Relaxed structures from a DFT study of Nb on W's site at the top of the slip by 1/2[1-11] on (110) in W (Im-3m)

They can include metastable forms and reference structures, such as a clean host or a free molecule. Learned potentials proposed many of the starting structures, and made any amorphous part.

A guest at one site (NbW119), relaxed in r2SCAN with the slip held:
120
Lattice="7.3183 -5.1748 0 1.8296 10.3497 0 0.4574 -1.2937 22.5901" pbc="T T T"
W 5.489 -3.881 1.027
W 1.829 -1.293 1.027
W 4.574 -1.294 1.027
W 7.318 -1.294 1.027
W 0.915 1.294 1.027
W 3.659 1.294 1.027
W 6.404 1.294 1.027
W 2.744 3.881 1.026
W 5.489 3.881 1.026
W 8.233 3.881 1.026
W 1.83 6.468 1.026
W 4.574 6.468 1.027
W 7.319 -5.175 3.27
W 3.659 -2.587 3.268
W 6.403 -2.588 3.268
W 2.745 0 3.269
W 5.489 0 3.267
W 8.234 -0.001 3.269
W 1.829 2.587 3.269
W 4.573 2.588 3.269
W 7.318 2.588 3.267
W 3.66 5.175 3.268
W 6.404 5.174 3.269
W 2.744 7.763 3.269
W 5.489 -3.88 5.505
W 1.832 -1.294 5.506
W 4.574 -1.294 5.506
W 7.316 -1.293 5.505
W 0.915 1.294 5.506
W 3.659 1.293 5.505
W 6.403 1.294 5.504
W 2.743 3.879 5.509
W 5.489 3.881 5.507
W 8.235 3.883 5.509
W 1.829 6.468 5.504
W 4.574 6.468 5.505
W 7.316 -5.181 7.736
W 3.664 -2.59 7.735
W 6.406 -2.589 7.745
W 2.742 0.002 7.745
W 5.484 0.002 7.734
W 8.23 0.004 7.736
W 1.832 2.593 7.736
W 4.573 2.587 7.739
W 7.317 2.584 7.737
W 3.66 5.178 7.737
W 6.404 5.175 7.738
W 2.747 7.758 7.736
W 5.468 -3.885 10.003
W 1.841 -1.34 9.973
W 4.573 -1.294 9.975
W 7.307 -1.247 9.973
Nb 0.916 1.295 10.038
W 3.68 1.297 10.003
W 6.399 1.302 9.984
W 2.746 3.895 9.977
W 5.489 3.881 9.975
W 8.231 3.868 9.976
W 1.83 6.468 9.988
W 4.578 6.459 9.984
W 3.199 -1.28 12.413
W 5.948 -1.307 12.413
W 5.042 1.29 12.434
W 7.777 1.29 12.423
W 1.376 3.867 12.411
W 4.119 3.88 12.413
W 6.858 3.882 12.413
W 3.201 6.472 12.422
W 5.936 6.473 12.434
W 2.283 9.07 12.412
W 6.844 -3.891 12.469
W 2.304 1.303 12.468
W 5.025 -2.581 14.67
W 7.773 -2.583 14.675
W 1.375 -0.004 14.676
W 4.122 -0.006 14.67
W 6.866 -0.004 14.663
W 3.203 2.59 14.668
W 5.947 2.588 14.665
W 8.689 2.588 14.663
W 2.288 5.174 14.663
W 5.03 5.174 14.665
W 7.775 5.172 14.668
W 4.112 7.766 14.663
W 6.859 -3.881 16.901
W 3.202 -1.294 16.902
W 5.947 -1.293 16.902
W 2.288 1.294 16.901
W 5.033 1.293 16.898
W 7.776 1.294 16.898
W 1.374 3.881 16.9
W 4.117 3.881 16.9
W 6.86 3.881 16.9
W 3.201 6.469 16.897
W 5.945 6.469 16.898
W 2.285 9.056 16.9
W 5.031 -2.588 19.138
W 7.776 -2.587 19.138
W 1.371 0 19.138
W 4.116 0 19.138
W 6.861 0 19.137
W 3.202 2.588 19.139
W 5.947 2.587 19.138
W 8.691 2.587 19.138
W 2.287 5.175 19.138
W 5.031 5.175 19.138
W 7.775 5.175 19.138
W 4.116 7.762 19.137
W 6.861 -3.881 21.38
W 3.201 -1.294 21.379
W 5.946 -1.294 21.379
W 2.287 1.294 21.38
W 5.032 1.294 21.38
W 7.776 1.294 21.379
W 1.372 3.881 21.379
W 4.117 3.881 21.379
W 6.86 3.881 21.379
W 3.202 6.468 21.38
W 5.946 6.469 21.38
W 2.287 9.056 21.379

A guest at one site (NbW119), relaxed in r2SCAN with the slip held:
120
Lattice="7.3183 -5.1748 0 1.8296 10.3497 0 0.4574 -1.2937 22.5901" pbc="T T T"
W 5.489 -3.881 1.025
W 1.83 -1.294 1.025
W 4.574 -1.294 1.025
W 7.319 -1.294 1.027
W 0.915 1.294 1.026
W 3.659 1.294 1.026
W 6.404 1.294 1.026
W 2.744 3.881 1.026
W 5.489 3.881 1.026
W 8.233 3.881 1.026
W 1.829 6.469 1.026
W 4.574 6.468 1.025
W 7.318 -5.175 3.265
W 3.659 -2.587 3.264
W 6.402 -2.586 3.266
W 2.746 -0.001 3.266
W 5.489 0 3.268
W 8.233 0 3.269
W 1.829 2.586 3.271
W 4.574 2.587 3.269
W 7.319 2.588 3.271
W 3.659 5.174 3.268
W 6.402 5.176 3.266
W 2.745 7.761 3.266
W 5.485 -3.879 5.503
W 1.834 -1.296 5.503
W 4.574 -1.295 5.503
W 7.318 -1.292 5.507
W 0.92 1.301 5.496
W 3.662 1.294 5.507
W 6.401 1.291 5.507
W 2.747 3.884 5.507
W 5.486 3.881 5.506
W 8.228 3.874 5.496
W 1.83 6.466 5.507
W 4.574 6.47 5.503
Nb 7.318 -5.175 7.745
W 3.659 -2.587 7.745
W 6.398 -2.574 7.744
W 2.76 0 7.743
W 5.485 -0.004 7.743
W 8.233 0 7.743
W 1.835 2.594 7.743
W 4.574 2.587 7.742
W 7.313 2.581 7.743
W 3.663 5.179 7.743
W 6.388 5.175 7.743
W 2.75 7.749 7.745
W 5.486 -3.878 9.996
W 1.832 -1.297 9.996
W 4.576 -1.295 9.992
W 7.319 -1.294 9.987
W 0.922 1.296 10.005
W 3.663 1.293 9.987
W 6.401 1.291 9.985
W 2.747 3.884 9.986
W 5.485 3.882 9.987
W 8.226 3.879 10.005
W 1.829 6.468 9.986
W 4.572 6.469 9.992
W 6.857 -3.885 12.433
W 3.203 -1.293 12.429
W 5.946 -1.294 12.425
W 2.287 1.295 12.426
W 5.032 1.293 12.422
W 7.776 1.294 12.422
W 1.371 3.881 12.422
W 4.116 3.882 12.422
W 6.861 3.88 12.426
W 3.202 6.469 12.424
W 5.945 6.468 12.43
W 2.291 9.059 12.433
W 5.031 -2.588 14.667
W 7.776 -2.587 14.666
W 1.373 0 14.668
W 4.117 0 14.665
W 6.861 0 14.665
W 3.202 2.587 14.665
W 5.946 2.587 14.665
W 8.69 2.587 14.666
W 2.287 5.175 14.665
W 5.031 5.175 14.665
W 7.775 5.175 14.668
W 4.116 7.762 14.668
W 6.861 -3.881 16.899
W 3.202 -1.294 16.899
W 5.946 -1.293 16.899
W 2.288 1.294 16.899
W 5.032 1.294 16.898
W 7.775 1.294 16.898
W 1.372 3.881 16.898
W 4.116 3.881 16.898
W 6.86 3.881 16.899
W 3.201 6.468 16.898
W 5.946 6.469 16.899
W 2.287 9.056 16.9
W 5.032 -2.587 19.137
W 7.776 -2.587 19.137
W 1.372 0 19.137
W 4.117 0 19.137
W 6.861 0 19.136
W 3.202 2.587 19.136
W 5.946 2.587 19.137
W 8.69 2.587 19.137
W 2.287 5.175 19.137
W 5.031 5.175 19.137
W 7.776 5.175 19.137
W 4.116 7.762 19.137
W 6.861 -3.881 21.378
W 3.202 -1.294 21.378
W 5.946 -1.294 21.379
W 2.287 1.294 21.378
W 5.031 1.294 21.378
W 7.776 1.294 21.378
W 1.372 3.881 21.378
W 4.116 3.881 21.379
W 6.861 3.881 21.378
W 3.201 6.469 21.378
W 5.946 6.469 21.378
W 2.287 9.056 21.378

A guest at one site (NbW119), relaxed in r2SCAN with the slip held:
120
Lattice="7.3183 -5.1748 0 1.8296 10.3497 0 0.4574 -1.2937 22.5901" pbc="T T T"
W 5.487 -3.88 1.023
W 1.831 -1.295 1.023
W 4.574 -1.294 1.021
W 7.317 -1.293 1.023
W 0.915 1.294 1.023
W 3.661 1.293 1.023
W 6.404 1.294 1.025
W 2.744 3.88 1.028
W 5.489 3.881 1.026
W 8.234 3.882 1.028
W 1.83 6.469 1.027
W 4.574 6.468 1.025
W 7.313 -5.182 3.257
W 3.66 -2.587 3.265
W 6.4 -2.585 3.264
W 2.748 -0.002 3.265
W 5.488 -0.001 3.265
W 8.232 0.002 3.269
W 1.835 2.595 3.258
W 4.577 2.587 3.269
W 7.316 2.584 3.27
W 3.662 5.178 3.27
W 6.401 5.175 3.269
W 2.745 7.76 3.269
W 5.473 -3.88 5.51
W 1.835 -1.307 5.51
W 4.574 -1.294 5.51
W 7.313 -1.28 5.51
Nb 0.915 1.294 5.511
W 3.675 1.293 5.51
W 6.4 1.289 5.51
W 2.749 3.887 5.51
W 5.489 3.881 5.51
W 8.229 3.875 5.51
W 1.83 6.469 5.51
W 4.577 6.473 5.51
W 8.232 0.002 7.746
W 4.577 2.587 7.746
W 7.316 2.584 7.745
W 3.662 5.178 7.745
W 6.4 5.175 7.746
W 2.746 7.76 7.747
W 7.312 -5.182 7.759
W 3.659 -2.586 7.751
W 6.4 -2.585 7.752
W 2.748 -0.002 7.752
W 5.489 -0.001 7.751
W 1.836 2.594 7.759
W 5.486 -3.879 9.993
W 1.83 -1.294 9.992
W 4.574 -1.294 9.994
W 7.318 -1.293 9.992
W 0.915 1.294 9.994
W 3.662 1.292 9.993
W 6.405 1.294 9.989
W 2.743 3.881 9.983
W 5.489 3.881 9.986
W 8.234 3.882 9.982
W 1.83 6.469 9.987
W 4.573 6.468 9.989
W 6.861 -3.881 12.427
W 3.202 -1.293 12.427
W 5.946 -1.294 12.427
W 2.287 1.294 12.426
W 5.032 1.294 12.425
W 7.776 1.294 12.423
W 1.372 3.881 12.422
W 4.116 3.88 12.421
W 6.861 3.882 12.421
W 3.202 6.468 12.423
W 5.946 6.468 12.425
W 2.287 9.056 12.422
W 5.031 -2.587 14.666
W 7.776 -2.587 14.665
W 1.372 0 14.665
W 4.117 0 14.666
W 6.861 0 14.664
W 3.202 2.588 14.664
W 5.946 2.588 14.664
W 8.69 2.588 14.664
W 2.287 5.175 14.664
W 5.031 5.175 14.664
W 7.776 5.175 14.664
W 4.116 7.762 14.664
W 6.861 -3.881 16.898
W 3.202 -1.294 16.898
W 5.946 -1.294 16.897
W 2.287 1.294 16.897
W 5.032 1.294 16.897
W 7.776 1.294 16.897
W 1.372 3.881 16.897
W 4.117 3.881 16.897
W 6.861 3.881 16.897
W 3.202 6.468 16.897
W 5.946 6.468 16.897
W 2.287 9.056 16.897
W 5.031 -2.587 19.135
W 7.776 -2.587 19.135
W 1.372 0 19.136
W 4.117 0 19.135
W 6.861 0 19.136
W 3.202 2.587 19.136
W 5.946 2.587 19.135
W 8.69 2.588 19.135
W 2.287 5.175 19.135
W 5.031 5.175 19.136
W 7.776 5.175 19.135
W 4.116 7.762 19.135
W 6.861 -3.881 21.376
W 3.202 -1.294 21.376
W 5.946 -1.294 21.376
W 2.287 1.294 21.378
W 5.031 1.294 21.378
W 7.776 1.294 21.377
W 1.373 3.881 21.378
W 4.116 3.881 21.377
W 6.861 3.881 21.378
W 3.201 6.469 21.378
W 5.946 6.469 21.376
W 2.287 9.056 21.378

A guest at one site (NbW119), relaxed in r2SCAN with the slip held:
120
Lattice="7.3183 -5.1748 0 1.8296 10.3497 0 0.4574 -1.2937 22.5901" pbc="T T T"
W 5.485 -3.879 1.021
W 1.833 -1.296 1.021
W 4.574 -1.294 1.022
W 7.318 -1.291 1.026
W 0.92 1.301 1.014
W 3.662 1.294 1.025
W 6.401 1.291 1.026
W 2.747 3.884 1.026
W 5.486 3.881 1.025
W 8.228 3.874 1.014
W 1.83 6.466 1.026
W 4.574 6.469 1.022
Nb 7.318 -5.175 3.271
W 3.659 -2.587 3.271
W 6.398 -2.574 3.271
W 2.76 -0.001 3.271
W 5.486 -0.004 3.271
W 8.233 0 3.271
W 1.834 2.594 3.271
W 4.574 2.587 3.271
W 7.314 2.581 3.271
W 3.662 5.179 3.271
W 6.388 5.176 3.271
W 2.75 7.748 3.271
W 5.485 -3.879 5.517
W 1.833 -1.296 5.517
W 4.574 -1.294 5.517
W 7.318 -1.291 5.513
W 0.921 1.301 5.524
W 3.662 1.294 5.513
W 6.401 1.291 5.512
W 2.747 3.884 5.512
W 5.486 3.881 5.513
W 8.227 3.874 5.524
W 1.83 6.466 5.513
W 4.574 6.469 5.517
W 2.746 -0.001 7.75
W 5.489 0.001 7.748
W 8.233 0 7.746
W 1.829 2.587 7.745
W 4.574 2.587 7.746
W 7.319 2.588 7.745
W 3.659 5.174 7.748
W 6.402 5.176 7.75
W 2.745 7.761 7.75
W 7.318 -5.175 7.75
W 3.659 -2.587 7.751
W 6.403 -2.586 7.75
W 5.489 -3.881 9.989
W 1.829 -1.293 9.989
W 4.574 -1.294 9.99
W 7.319 -1.293 9.987
W 0.915 1.294 9.988
W 3.659 1.295 9.988
W 6.403 1.294 9.989
W 2.745 3.881 9.989
W 5.489 3.88 9.987
W 8.233 3.881 9.988
W 1.829 6.468 9.987
W 4.574 6.468 9.99
W 6.861 -3.881 12.423
W 3.202 -1.294 12.424
W 5.947 -1.294 12.423
W 2.287 1.293 12.423
W 5.031 1.294 12.423
W 7.776 1.294 12.423
W 1.372 3.881 12.423
W 4.116 3.882 12.423
W 6.861 3.882 12.423
W 3.201 6.468 12.423
W 5.946 6.469 12.424
W 2.287 9.056 12.423
W 5.031 -2.587 14.663
W 7.776 -2.587 14.663
W 1.372 0 14.663
W 4.117 0 14.663
W 6.861 0 14.663
W 3.202 2.587 14.663
W 5.946 2.588 14.663
W 8.69 2.587 14.663
W 2.287 5.175 14.663
W 5.031 5.175 14.663
W 7.776 5.175 14.663
W 4.116 7.762 14.664
W 6.861 -3.881 16.896
W 3.202 -1.294 16.896
W 5.946 -1.294 16.896
W 2.287 1.294 16.896
W 5.031 1.294 16.896
W 7.776 1.294 16.896
W 1.372 3.881 16.896
W 4.116 3.881 16.896
W 6.861 3.881 16.896
W 3.201 6.469 16.896
W 5.946 6.469 16.896
W 2.287 9.056 16.896
W 5.031 -2.587 19.133
W 7.776 -2.588 19.135
W 1.372 0 19.135
W 4.116 0.001 19.135
W 6.861 0 19.134
W 3.202 2.587 19.134
W 5.946 2.587 19.135
W 8.691 2.587 19.134
W 2.287 5.175 19.135
W 5.031 5.175 19.133
W 7.776 5.175 19.133
W 4.117 7.762 19.133
W 6.86 -3.88 21.374
W 3.203 -1.295 21.374
W 5.947 -1.293 21.376
W 2.286 1.293 21.379
W 5.031 1.294 21.378
W 7.776 1.294 21.379
W 1.372 3.881 21.378
W 4.116 3.881 21.376
W 6.859 3.882 21.374
W 3.203 6.467 21.374
W 5.946 6.469 21.373
W 2.287 9.056 21.374

A guest at one site (NbW119), relaxed in r2SCAN with the slip held:
120
Lattice="7.3183 -5.1748 0 1.8296 10.3497 0 0.4574 -1.2937 22.5901" pbc="T T T"
W 5.474 -3.88 1.028
W 1.835 -1.307 1.028
W 4.574 -1.294 1.028
W 7.312 -1.28 1.028
Nb 0.915 1.294 1.028
W 3.674 1.293 1.028
W 6.4 1.289 1.028
W 2.749 3.888 1.028
W 5.489 3.881 1.028
W 8.229 3.875 1.028
W 1.83 6.469 1.028
W 4.577 6.473 1.028
W 7.313 -5.182 3.285
W 3.659 -2.587 3.278
W 6.4 -2.585 3.278
W 2.748 -0.002 3.278
W 5.489 -0.001 3.277
W 8.232 0.003 3.274
W 1.835 2.595 3.284
W 4.577 2.588 3.274
W 7.316 2.584 3.273
W 3.661 5.178 3.273
W 6.401 5.175 3.274
W 2.745 7.76 3.274
W 5.487 -3.88 5.516
W 1.831 -1.295 5.516
W 4.574 -1.294 5.517
W 7.317 -1.292 5.516
W 0.915 1.294 5.516
W 3.661 1.293 5.516
W 6.404 1.294 5.514
W 2.744 3.88 5.51
W 5.489 3.881 5.512
W 8.234 3.882 5.51
W 1.83 6.469 5.512
W 4.574 6.468 5.514
W 7.318 -5.175 7.747
W 3.659 -2.588 7.748
W 6.403 -2.587 7.748
W 2.745 0 7.748
W 5.489 0 7.748
W 8.234 0 7.746
W 1.83 2.587 7.747
W 4.574 2.588 7.746
W 7.318 2.587 7.747
W 3.659 5.175 7.747
W 6.404 5.174 7.746
W 2.744 7.762 7.746
W 5.489 -3.881 9.987
W 1.829 -1.294 9.987
W 4.574 -1.294 9.988
W 7.319 -1.293 9.987
W 0.915 1.294 9.987
W 3.659 1.294 9.987
W 6.404 1.294 9.986
W 2.744 3.881 9.987
W 5.489 3.881 9.988
W 8.233 3.881 9.987
W 1.83 6.469 9.988
W 4.574 6.468 9.986
W 6.861 -3.881 12.422
W 3.202 -1.294 12.422
W 5.946 -1.293 12.422
W 2.287 1.294 12.422
W 5.032 1.294 12.422
W 7.776 1.293 12.422
W 1.372 3.881 12.422
W 4.116 3.881 12.422
W 6.861 3.881 12.423
W 3.201 6.469 12.422
W 5.946 6.468 12.422
W 2.287 9.056 12.422
W 5.031 -2.587 14.662
W 7.776 -2.587 14.662
W 1.372 0 14.662
W 4.117 0 14.662
W 6.861 0 14.663
W 3.202 2.587 14.662
W 5.946 2.587 14.662
W 8.69 2.587 14.662
W 2.287 5.175 14.662
W 5.031 5.175 14.663
W 7.776 5.175 14.662
W 4.116 7.762 14.662
W 6.861 -3.881 16.894
W 3.202 -1.294 16.894
W 5.946 -1.293 16.894
W 2.287 1.294 16.895
W 5.031 1.294 16.895
W 7.776 1.294 16.895
W 1.373 3.881 16.896
W 4.117 3.881 16.895
W 6.861 3.881 16.896
W 3.201 6.469 16.896
W 5.946 6.468 16.894
W 2.287 9.056 16.895
W 5.031 -2.587 19.13
W 7.774 -2.586 19.131
W 1.372 0 19.131
W 4.118 -0.001 19.131
W 6.861 0.001 19.133
W 3.201 2.586 19.136
W 5.946 2.587 19.135
W 8.691 2.588 19.136
W 2.287 5.175 19.135
W 5.031 5.174 19.133
W 7.774 5.176 19.131
W 4.118 7.761 19.131
W 6.858 -3.879 21.372
W 3.205 -1.296 21.373
W 5.946 -1.294 21.373
W 2.292 1.301 21.366
W 5.034 1.294 21.377
W 7.773 1.29 21.378
W 1.372 3.884 21.377
W 4.119 3.884 21.378
W 6.858 3.881 21.377
W 3.203 6.466 21.377
W 5.946 6.469 21.373
W 2.281 9.048 21.365
